Relaxed crystal structures

KNiCrF6 (Imma), relaxed in r2SCAN+U+rVV10:
{"group": "Imma", "cell": {"a": 7.076, "b": 7.209, "c": 10.189}, "sites": [["K", "4e", 0, 0.25, 0.5976], ["Ni", "4c", 0.25, 0.25, 0.25], ["Cr", "4a", 0, 0, 0], ["F", "4e", 0, 0.25, 0.3321], ["F", "4e", 0, 0.25, 0.9365], ["F", "16j", 0.195, 0.0448, 0.1232]]}

CrF2 (Pbca), relaxed in r2SCAN+U+rVV10:
{"group": "Pbca", "cell": {"a": 4.85, "b": 5.302, "c": 5.63}, "sites": [["Cr", "4a", 0, 0, 0], ["F", "8c", 0.1768, 0.1892, 0.3759]]}

K2CrF4 (P21/c), relaxed in r2SCAN+U+rVV10:
{"group": "P2_1/c", "cell": {"a": 3.628, "b": 9.994, "c": 6.249, "beta": 91.16}, "sites": [["Cr", "2a", 0, 0, 0], ["K", "4e", 0.4892, 0.32, 0.0768], ["F", "4e", 0.3901, 0.0533, 0.211], ["F", "4e", -0.0079, 0.1807, 0.8766]]}

KCr2F5 (P4/mmm), relaxed in r2SCAN+U+rVV10:
{"group": "P4/mmm", "cell": {"a": 3.901, "c": 7.158}, "sites": [["K", "1a", 0, 0, 0], ["Cr", "2h", 0.5, 0.5, 0.3089], ["F", "1c", 0.5, 0.5, 0], ["F", "4i", 0, 0.5, 0.2916]]}

CrF2 (Pna21), relaxed in r2SCAN+U+rVV10:
{"group": "Pna2_1", "cell": {"a": 9.67, "b": 3.559, "c": 4.373}, "sites": [["Cr", "4a", 0.1261, 0.3186, 0], ["F", "4a", 0.2623, 0.3897, 0.3348], ["F", "4a", 0.9897, 0.2653, 0.6658]]}

CrF2 (P21/c), relaxed in r2SCAN+U+rVV10:
{"group": "P2_1/c", "cell": {"a": 8.763, "b": 4.821, "c": 5.354, "beta": 102.24}, "sites": [["Cr", "2a", 0, 0, 0], ["Cr", "4e", 0.3275, -0.0018, 0.6222], ["F", "4e", 0.0814, 0.6781, 0.8364], ["F", "4e", 0.248, 0.3214, 0.4017], ["F", "4e", 0.4115, 0.6829, 0.8446]]}
